Relaxed structures: amorphous Ga41Sn34Zn25 oxide

A learned potential made each cell by melting and quenching, and DFT then relaxed it at 0 K.

A cell of the glass, with its volume free (Ga16O60Sn13Zn10), relaxed in r2SCAN+rVV10:
99
Lattice="10.6273 0 0 0 10.6273 0 0 0 10.6273" pbc="T T T"
Ga 6.367 1.475 0.071
O 9.592 2.242 0.21
Sn 10.411 4.124 0.247
O 3.539 4.964 0.153
O 4.653 2.244 0.401
Zn 5.38 5.825 0.398
O 0.585 8.033 0.498
O 9.005 5.957 0.596
O 5.983 10.32 0.744
Sn 2.894 3.117 0.821
O 8.52 9.131 0.838
Sn 9.372 0.381 0.972
Sn 1.749 9.762 1.027
Zn 4.224 0.432 1.24
Sn 2.085 6.336 1.151
Ga 9.534 7.628 1.189
O 7.069 2.353 1.583
O 2.405 1.25 1.688
Zn 5.197 8.661 1.677
O 1.269 4.492 1.808
O 6.079 4.929 2.048
O 3.338 9.24 2.225
O 9.378 4.016 2.261
Zn 8.017 5.46 2.308
O 3.814 6.63 2.331
O 0.284 10.101 2.336
Ga 5.619 3.016 2.571
O 3.765 3.537 2.686
O 1.393 7.332 2.788
O 9.177 1.053 2.875
O 9.171 7.228 2.933
O 6.231 7.671 2.898
O 4.867 1.192 3.122
Ga 8.312 2.638 3.063
Ga 5.408 6.059 3.391
Ga 0.186 4.113 3.534
Ga 0.357 0.723 3.74
Sn 3.016 1.913 3.686
O 1.065 2.493 3.668
Sn 3.095 7.923 3.86
O 6.824 3.154 4.101
Ga 7.682 7.864 4.064
Ga 0.048 7.278 4.166
O 7.27 5.883 4.34
O 7.318 9.683 4.341
Zn 5.64 10.511 4.271
O 2.163 0.233 4.479
O 9.377 3.372 4.727
O 0.366 5.539 4.652
O 4.324 6.39 4.893
O 4.199 9.19 4.93
O 1.504 8.114 5.151
O 9.274 8.106 5.218
O 10.265 0.679 5.414
Zn 8.784 10.232 5.386
O 3.601 2.268 5.556
Sn 7.728 4.328 5.638
Sn 3.33 0.026 6.202
O 5.344 0.339 6.284
Ga 10.054 2.27 6.33
Ga 5.254 6.447 6.515
O 6.601 7.751 6.48
Zn 0.139 5.194 6.606
O 0.897 3.417 6.66
O 6.022 4.717 6.704
O 8.874 5.737 6.849
O 8.276 2.82 6.907
Ga 2.621 2.87 6.987
Ga 1.611 7.92 6.968
Ga 6.357 9.624 6.955
Sn 8.66 7.765 7.139
O 8.168 9.777 7.176
O 1.72 6.106 7.306
O 2.948 9.075 7.532
O 2.49 1.148 7.68
O 10.589 8.264 7.685
O 10.13 1.423 8.045
O 3.696 3.928 8.131
O 4.3 6.767 8.071
Ga 5.619 3.91 8.378
O 5.792 9.551 8.713
Sn 8.578 2.277 8.901
Sn 2.754 5.591 8.922
O 6.528 2.405 9.021
Zn 1.125 1.249 9.077
O 9.236 4.184 9.221
O 8.317 7.825 9.169
Sn 4.134 8.561 9.233
Zn 8.104 5.783 9.444
O 6.299 5.17 9.495
Zn 10.36 8.777 9.455
O 7.965 0.506 9.998
O 1.477 2.929 10.075
O 1.016 5.583 10.089
O 2.823 7.327 10.098
Ga 7.068 9.158 10.128
O 3.204 10.056 10.289
O 0.324 10.488 10.291
O 5.603 7.787 10.602

A cell of the glass, with its volume free (Ga16O60Sn13Zn10), relaxed in r2SCAN+rVV10:
99
Lattice="10.5253 0 0 0 10.5253 0 0 0 10.5253" pbc="T T T"
O 5.558 0.292 0.013
Sn 9.312 3.093 0.341
O 10.359 4.877 0.343
Sn 7.678 10.338 0.555
O 2.747 4.126 0.651
Ga 0.804 0.389 0.846
O 7.716 1.847 0.818
O 2.519 1.501 1.046
O 5.669 4.063 1
Zn 4.976 8.589 0.98
Ga 4.196 0.83 1.12
O 9.56 9.934 1.183
Sn 4.181 5.37 1.543
O 0.106 2.078 1.607
Zn 1.798 7.775 1.552
O 8.088 6.6 1.704
Ga 2.086 3.038 2.147
O 8.646 3.841 2.15
O 5.408 7.087 2.222
O 6.814 9.612 2.233
O 1.418 9.659 2.244
Sn 6.785 2.997 2.306
O 5.148 1.772 2.444
Sn 9.777 5.535 2.413
O 0.143 7.31 2.445
O 4.191 9.917 2.361
O 2.943 6.585 2.586
Ga 7.098 7.786 2.837
O 0.786 4.335 2.974
O 3.562 3.985 3.111
Sn 10.138 9.148 3.131
Ga 5.874 0.285 3.348
Ga 10.297 2.198 3.52
Zn 2.624 10.524 3.531
O 1.661 1.977 3.71
O 6.244 4.386 3.699
O 7.3 1.629 3.757
O 9.923 0.435 3.929
Zn 2.18 5.355 3.907
O 8.417 8.589 3.962
Zn 4.509 7.082 4.099
O 9.103 5.751 4.304
O 6.489 7.208 4.65
Ga 4.648 3.804 4.698
Ga 7.323 5.546 4.755
O 5.828 9.864 4.92
O 9.482 3.034 4.977
O 3.427 8.37 5.026
O 0.552 8.82 5.046
O 3.244 0.615 5.242
O 4.175 5.513 5.258
Sn 7.605 2.399 5.632
Zn 1.901 2.033 5.659
O 5.544 2.501 5.74
O 1.489 5.822 5.675
Zn 10.089 4.853 5.793
Sn 7.394 8.886 5.754
Zn 10.363 10.494 5.771
O 8.193 0.279 6.207
O 3.22 3.356 6.193
O 7.383 4.452 6.164
Sn 1.862 7.819 6.157
Sn 4.267 9.794 6.257
O 0.477 1.473 6.844
Ga 2.984 5.146 6.781
O 8.429 7.631 6.807
Ga 4.447 2.308 7.337
O 5.741 8.648 7.354
O 2.569 9.402 7.414
O 3.448 6.825 7.512
O 5.1 0.581 7.568
O 7.942 2.526 7.648
O 9.956 5.061 7.737
Zn 8.137 4.54 7.914
O 0.866 7.479 7.883
O 10.191 9.872 7.857
Sn 9.08 0.983 8.044
Ga 9.64 8.173 8.001
Zn 1.551 0.642 8.287
O 2.068 4.681 8.437
O 2.984 1.887 8.583
O 4.78 3.663 8.633
O 6.581 6.161 8.624
Ga 4.936 7.15 8.568
Ga 5.776 9.96 8.872
O 7.682 10.415 9.058
Sn 0.605 5.838 9.213
Ga 2.354 8.557 9.161
Ga 3.003 3.472 9.475
O 10.093 1.774 9.593
O 9.506 7.232 9.599
O 4.261 8.66 9.583
Ga 5.906 4.577 9.717
O 7.852 4.485 9.942
O 1.555 10.059 9.909
O 4.681 6.011 10.204
Sn 7.747 6.685 10.247
O 1.849 7.129 10.266
O 6.811 8.436 10.429

A cell of the glass, with its volume free (Ga16O59Sn13Zn9), relaxed in r2SCAN+rVV10:
97
Lattice="10.5383 0 0 0 10.5383 0 0 0 10.5383" pbc="T T T"
O 0.535 9.387 0.124
O 10.31 3.909 0.207
O 2.91 5.172 0.192
O 2.949 10.162 0.218
O 8.005 6.096 0.379
O 8.295 0.856 0.49
Zn 1.63 3.777 0.5
Zn 4.521 8.464 0.605
Sn 4.314 1.033 0.661
Zn 4.494 4.125 0.741
O 0.318 1.497 0.923
O 8.32 8.843 0.962
O 5.101 6.006 1.176
Sn 9.387 7.259 1.587
Ga 1.729 9.208 1.595
Ga 6.756 5.678 1.67
O 5.165 10.134 1.731
O 4.821 2.601 1.835
Zn 3.172 6.279 1.771
O 3.213 8.197 2.057
Ga 8.345 10.307 2.105
O 7.339 4.053 2.284
O 1.923 3.362 2.369
O 0.403 8.199 2.562
O 10.122 5.719 2.735
Ga 6.384 2.553 2.788
Sn 0.627 1.931 2.853
O 1.672 10.536 2.946
O 7.254 0.972 2.99
O 7.673 6.558 3.019
O 9.727 0.553 3.401
Zn 4.372 9.53 3.362
Ga 8.723 4.725 3.494
O 9.447 2.999 3.624
O 8.558 8.998 3.603
O 2.94 5.93 3.668
Zn 0.943 6.456 3.985
Zn 2.326 4.088 4.141
O 5.298 8.011 4.187
Ga 7.163 7.951 4.163
Sn 0.1 9.482 4.225
O 6.68 2.806 4.615
Sn 8.304 1.528 4.725
O 1.276 2.263 4.72
O 4.38 0.261 4.869
Ga 4.221 6.613 4.869
O 3.81 3.2 5.049
O 0.832 7.952 5.217
O 5.586 5.433 5.335
O 8.599 5.074 5.37
Sn 2.909 1.442 5.456
O 1.008 5 5.471
O 7.147 0.131 5.621
O 1.586 10.371 5.646
Ga 5.455 3.512 5.802
O 7.629 7.727 5.943
O 9.626 10.167 6.021
Ga 10.009 4.133 6.149
O 9.49 2.334 6.254
O 3.129 6.99 6.313
Ga 5.427 0.166 6.475
Sn 7.119 5.884 6.668
Sn 2.091 8.685 6.757
Ga 8.057 9.396 6.79
Sn 0.254 0.968 7.042
O 5.054 1.945 7.141
O 6.737 3.947 7.125
Ga 1.6 5.698 7.167
O 2.125 1.832 7.276
O 3.861 9.535 7.286
O 6.325 9.514 7.652
O 0.052 4.649 7.857
O 3.01 4.788 7.907
O 1.046 7.361 7.903
O 5.687 6.583 8.073
O 7.798 1.112 8.243
O 8.355 6.236 8.21
O 1.044 9.91 8.19
Ga 4.939 8.354 8.292
Zn 3.358 2.924 8.36
Sn 6.528 2.642 8.639
O 8.778 9.002 8.6
O 10.478 1.604 8.934
Ga 4.071 5.719 9.111
Ga 10.534 8.352 9.155
O 5.025 3.898 9.397
Sn 9.411 5.128 9.483
Zn 7.236 7.211 9.476
O 3.739 7.53 9.49
O 8.091 3.48 9.636
Sn 7.381 10.248 9.62
O 5.726 1.102 9.826
Sn 1.364 0.581 9.929
O 6.098 8.695 9.978
O 2.804 2.143 10.15
O 10.323 6.838 10.3
Ga 9.385 2.262 10.366

A cell of the glass, with its volume free (Ga16O60Sn13Zn10), relaxed in r2SCAN+rVV10:
99
Lattice="10.6084 0 0 0 10.6084 0 0 0 10.6084" pbc="T T T"
Zn 6.523 9.086 0.188
O 1.396 2.447 0.383
O 1.208 10.142 0.38
Ga 5.643 1.657 0.632
O 8.396 8.776 0.728
O 2.865 5.269 0.839
O 0.015 7.402 0.769
Sn 7.323 4.605 0.969
O 3.23 8.243 1.017
O 9.261 1.358 1.099
Sn 0.842 5.577 1.06
O 5.341 4.808 1.166
O 3.958 0.658 1.419
Ga 4.308 6.49 1.375
Sn 1.263 8.71 1.761
Ga 0.27 2.259 1.91
O 5.788 8.92 1.916
O 8.686 5.806 1.958
Ga 9.067 7.702 2.078
O 0.01 4.137 2.195
Ga 4.092 9.558 2.22
O 6.329 1.412 2.305
O 7.765 3.499 2.648
O 1.528 6.746 2.613
Ga 8.159 1.259 2.661
O 2.454 9.684 3.047
Zn 3.453 1.544 3.076
O 10.341 8.744 3.136
O 1.668 2.072 3.211
O 4.475 6.787 3.205
O 9.773 1.712 3.411
Ga 9.126 4.564 3.408
O 7.875 7.61 3.556
Zn 6.225 2.924 3.714
Sn 6.468 9.008 3.777
O 7.823 10.475 3.916
O 4.806 10.138 4.041
Sn 2.775 6.553 4.118
O 4.472 2.498 4.394
O 1.958 4.899 4.72
Sn 0.492 1.842 4.882
O 10.144 3.771 4.929
O 7.955 5.027 4.932
Zn 2.898 9.815 4.964
O 7.264 2.137 5.213
O 2.126 8.01 5.226
Sn 0.145 8.737 5.225
O 1.018 10.562 5.178
O 10.098 6.742 5.338
Zn 3.233 3.603 5.423
O 6.184 7.917 5.458
Zn 5.268 1.059 5.625
Sn 8.031 7.009 5.557
Ga 8.1 0.223 5.778
Ga 0.464 5.205 5.905
O 8.85 9.018 5.91
O 1.788 2.552 6.238
O 9.543 1.374 6.333
Sn 8.477 3.401 6.261
O 4.259 4.834 6.525
O 3.841 10.334 6.532
Zn 5.187 8.919 6.762
O 6.521 10.549 6.755
O 1.557 6.102 7.121
Zn 2.886 1.245 7.201
O 0.726 9.115 7.255
O 4.708 2.042 7.449
O 9.94 4.51 7.351
O 7.685 6.243 7.407
Ga 5.403 3.735 7.555
O 7.194 3.505 7.742
Zn 0.026 0.256 7.802
Ga 3.246 5.763 7.897
O 4.569 7.457 7.927
Ga 0.986 7.567 8.144
Zn 5.483 0.474 8.399
O 1.614 1.284 8.657
Ga 9.172 5.575 8.708
O 9.856 7.315 8.743
O 9.651 2.439 8.84
Sn 6.26 6.646 8.813
O 2.581 4.15 8.867
O 4.995 4.973 8.977
O 7.059 8.481 8.977
O 9.187 10.393 9.005
Sn 0.829 3.214 9.12
O 2.385 7.122 9.255
O 3.936 10.128 9.438
Ga 8.861 8.659 9.523
Ga 3.734 8.289 9.702
Sn 8.41 1.4 9.929
O 7.731 5.682 9.927
O 10.57 4.861 9.972
O 6.552 0.433 10.082
O 4.193 2.354 10.282
Ga 3.9 4.166 10.339
Sn 2.614 0.812 10.432
O 5.204 7.28 10.489
O 7.085 2.874 10.565
